Relaxed surfaces of CdGeP2 (I-42d)

Miller indices refer to the conventional cell with roughly a = 5.7 Å, c = 10.8 Å. A slab's termination, or an adsorbate's site, needn't be the most stable one. Unless it was free, the lattice is the bulk crystal's, which may come from another functional.

A (102) slab (12 Cd, 12 Ge and 24 P atoms), relaxed in r2SCAN+rVV10:
48
Lattice="5.7405 0 0 0 15.7522 0 0 0 24.466" pbc="T T F"
P 4.297 2.197 6.866
P 4.548 5.875 7.093
P 3.938 13.722 7.064
P 4.21 9.55 7.362
Cd 5.353 15.737 7.624
Cd 5.441 11.811 7.689
Ge 5.409 3.855 7.782
Ge 5.493 7.767 7.941
Cd 3.024 1.794 9.129
Ge 3.01 13.645 9.144
Cd 2.947 5.741 9.166
P 1.352 3.772 9.343
P 1.557 7.849 9.276
Ge 2.924 9.761 9.3
P 1.68 11.702 9.265
P 1.527 15.472 9.331
P 4.362 13.681 11.089
P 4.592 1.706 11.192
Ge 0.109 15.477 11.209
Ge 0.11 3.667 11.324
P 4.395 5.493 11.299
P 4.191 9.618 11.263
Cd 0.097 11.593 11.278
Cd 0.047 7.631 11.38
Cd 2.917 1.599 13.086
Ge 2.98 5.563 13.142
P 1.525 3.737 13.167
Cd 2.967 13.39 13.188
P 1.321 15.365 13.203
P 1.722 7.524 13.274
Ge 2.98 9.506 13.257
P 1.492 11.302 13.377
P 4.223 5.459 15.124
P 4.397 9.511 15.135
P 4.427 1.382 15.19
P 4.55 13.281 15.201
Ge 0.054 15.222 15.166
Cd 0.077 3.489 15.3
Cd 0.154 7.436 15.337
Ge 0.14 11.338 15.322
Ge 2.623 1.464 16.525
Ge 2.538 5.375 16.684
Cd 2.483 9.245 16.842
Cd 2.571 13.171 16.777
P 1.34 15.432 17.104
P 1.678 3.356 17.373
P 1.068 11.261 17.402
P 1.427 7.034 17.6

A (103) slab (16 Cd, 16 Ge and 32 P atoms), relaxed in r2SCAN+rVV10 with the first 26 atoms held:
64
Lattice="5.7405 0 0 0 20.3199 0 0 0 26.5675" pbc="T T F"
P 1.435 5.063 11.099
P 4.305 15.223 11.099
Cd 2.87 7.156 11.379
Cd 0 17.316 11.379
P 1.245 9.087 11.76
P 4.115 19.247 11.76
Cd 0 0.859 12.141
Cd 2.87 11.019 12.141
P 4.305 2.952 12.421
P 1.435 13.112 12.421
Ge 0 4.723 12.903
Ge 2.87 14.883 12.903
P 4.495 6.655 13.284
P 1.625 16.815 13.284
Ge 0 8.587 13.665
Ge 2.87 18.747 13.665
P 1.435 0.198 14.146
P 4.305 10.358 14.146
Cd 2.87 2.29 14.426
Cd 0 12.45 14.426
P 1.245 4.222 14.807
P 4.115 14.382 14.807
Cd 2.87 6.154 15.188
Cd 0 16.314 15.188
P 1.435 8.247 15.468
P 4.305 18.407 15.468
P 2.305 5.447 7.519
P 1.427 9.533 7.918
P 4.115 20.025 7.942
Ge 2.705 7.621 8.274
Ge 5.09 17.922 8.351
P 3.758 4.062 8.52
P 0.989 13.825 8.457
Cd 5.388 1.74 8.608
Cd 2.495 11.797 8.667
Cd 0.117 5.43 8.966
Cd 2.523 15.609 9.317
P 1.446 17.97 9.276
P 4.58 7.615 9.486
Ge 0.048 9.558 9.821
Ge 2.811 19.796 9.837
P 1.598 1.455 10.226
P 4.505 11.469 10.188
Ge 0.053 13.432 10.52
Ge 2.897 3.379 10.613
Ge 2.923 10.038 16.047
Ge 0.027 20.091 15.955
P 4.468 1.694 16.341
P 1.634 12.001 16.38
Ge 5.682 3.673 16.731
Ge 2.918 13.911 16.747
P 1.71 15.854 17.081
P 4.316 5.5 17.291
Cd 5.393 7.861 17.251
Cd 2.987 18.039 17.601
Cd 5.365 11.672 17.9
Cd 2.518 1.409 17.959
P 0.888 19.408 18.047
P 3.859 9.644 18.11
Ge 2.219 5.548 18.216
Ge 5.575 15.849 18.293
P 1.245 3.445 18.625
P 4.297 13.937 18.65
P 5.176 18.023 19.048

A (116) slab (14 Cd, 14 Ge and 28 P atoms), relaxed in r2SCAN+rVV10 with the first 24 atoms held:
56
Lattice="8.1183 0 0 0 13.318 0 0 0 24.7068" pbc="T T F"
Cd 0 5.895 10.477
Ge 4.059 5.895 10.477
Cd 2.03 12.554 10.477
Ge 6.089 12.554 10.477
P 1.895 1.76 10.834
P 0.134 8.419 10.834
P 6.223 1.515 10.942
P 3.925 8.174 10.942
Ge 0 2.184 12.121
Cd 4.059 2.184 12.121
Ge 2.03 8.843 12.121
Cd 6.089 8.843 12.121
P 4.193 4.708 12.477
P 5.954 11.367 12.477
P 7.984 4.462 12.586
P 2.164 11.121 12.586
Cd 2.03 5.131 13.764
Ge 6.089 5.131 13.764
Cd 0 11.79 13.764
Ge 4.059 11.79 13.764
P 0.134 0.996 14.121
P 1.895 7.655 14.121
P 3.925 0.751 14.23
P 6.223 7.41 14.23
P 0.226 2.764 7.26
P 1.804 9.423 7.26
Ge 4.925 0.405 7.548
P 3.903 2.386 7.483
Ge 5.223 7.064 7.548
P 6.245 9.045 7.483
Cd 7.755 0.398 7.645
Cd 2.393 7.057 7.645
Ge 1.976 2.85 8.737
Cd 6.197 3.03 8.682
Ge 0.054 9.509 8.737
Cd 3.951 9.689 8.682
P 5.955 5.548 9.208
P 4.192 12.207 9.208
P 2.153 5.161 9.306
P 7.995 11.82 9.306
Cd 6.081 1.417 15.447
Cd 4.067 8.076 15.447
Ge 1.961 1.26 15.457
Ge 0.069 7.919 15.457
P 5.757 3.999 15.849
P 4.391 10.658 15.849
P 1.9 3.56 15.9
P 0.129 10.219 15.9
Ge 3.66 4.787 16.543
Ge 6.488 11.446 16.543
Cd 7.959 4.819 16.791
Cd 2.189 11.478 16.791
P 7.089 0.106 17.491
P 1.175 0.32 17.537
P 3.059 6.765 17.491
P 0.854 6.979 17.537

A (100) slab (16 Cd, 16 Ge and 32 P atoms), relaxed in r2SCAN+rVV10:
64
Lattice="10.7852 0 0 0 11.481 0 0 0 25.861" pbc="T T F"
P 10.262 0.848 7.208
P 3.22 2.022 7.208
P 1.838 3.749 7.383
P 0.858 10.602 7.383
Ge 2.909 5.873 8.528
Ge 10.572 8.479 8.528
Ge 2.467 0.282 8.753
Ge 0.229 2.589 8.753
Cd 8.495 0.2 8.856
Cd 4.987 2.67 8.856
Cd 8.851 6.385 8.866
Cd 4.63 7.966 8.866
P 9.478 4.053 9.843
P 1.348 7.176 9.774
P 4.004 10.299 9.843
P 6.741 1.435 10.143
P 4.086 4.625 10.118
P 9.395 9.726 10.118
P 6.741 7.176 10.225
P 1.348 1.435 10.363
Ge 8.111 2.895 11.405
Cd 0.063 5.714 11.412
Cd 2.634 8.637 11.412
Ge 5.37 11.457 11.405
Cd 2.868 2.997 11.601
Ge 5.467 5.732 11.558
Ge 8.015 8.62 11.558
Cd 10.613 11.354 11.601
P 6.785 4.252 12.735
P 6.697 10.099 12.735
P 4.105 1.237 12.945
P 9.376 1.633 12.945
P 3.983 6.978 12.916
P 9.498 7.374 12.916
P 1.392 4.359 13.126
P 1.304 9.992 13.126
Ge 0.074 2.879 14.303
Cd 8.261 5.614 14.26
Cd 5.221 8.738 14.26
Ge 2.622 11.472 14.303
Cd 5.455 2.897 14.449
Cd 8.026 11.454 14.449
Ge 2.719 5.716 14.456
Ge 10.763 8.635 14.456
P 6.741 7.176 15.498
P 1.348 1.435 15.636
P 9.479 3.986 15.743
P 1.348 7.176 15.718
P 4.003 10.365 15.743
P 4.085 4.558 16.018
P 9.397 9.793 16.018
P 6.741 1.435 16.087
Cd 10.023 0.645 16.995
Cd 3.459 2.225 16.995
Cd 10.38 5.94 17.005
Cd 3.102 8.411 17.005
Ge 5.622 6.022 17.108
Ge 7.86 8.329 17.108
Ge 5.18 0.132 17.333
Ge 8.302 2.738 17.333
P 7.231 4.862 18.478
P 6.25 9.489 18.478
P 8.612 6.589 18.653
P 4.869 7.762 18.653

A (211) slab (10 Cd, 10 Ge and 20 P atoms), relaxed in r2SCAN+rVV10 with the first 14 atoms held:
40
Lattice="6.7496 0 0 -0.5738 10.542 0 0 0 26.3898" pbc="T T F"
P 1.93 2.329 11.166
Ge 2.801 8.198 11.561
P 0.584 8.899 11.707
Ge 1.867 4.423 12.185
P 6.4 5.021 12.58
Cd 0.934 0.649 12.809
P 5.305 1.444 13.287
Cd 6.176 7.416 13.434
P 3.797 8.315 13.663
Ge 5.242 3.642 14.058
P 3.025 4.343 14.205
Ge 3.735 10.409 14.682
P 2.092 0.465 15.077
Cd 2.801 6.635 15.307
Ge 4.393 3.831 7.312
P 2.076 3.602 7.465
P 0.695 0.126 8.079
P 6.073 7.016 8.345
Cd 2.418 9.998 8.481
Cd 1.473 5.8 8.625
Ge 0.92 2.306 9.022
P 5.418 2.918 9.206
Ge -0.481 8.913 9.59
Cd 5.354 5.351 10.185
P 4.085 9.591 10.207
P 2.906 5.998 10.79
Cd 4.316 1.51 10.943
P 0.436 7.444 15.623
Cd 1.943 2.846 16.005
P 6.309 3.783 16.181
Ge 0.394 9.494 16.634
P 4.914 10.458 16.764
Ge 6.288 5.934 17.068
Cd 4.765 2.334 17.536
P 4.142 6.597 17.552
Cd 3.39 8.961 18.05
Ge 2.648 5.158 18.387
P 2.571 2.954 18.601
P 1.033 8.727 18.87
P 0.796 6.494 19.015
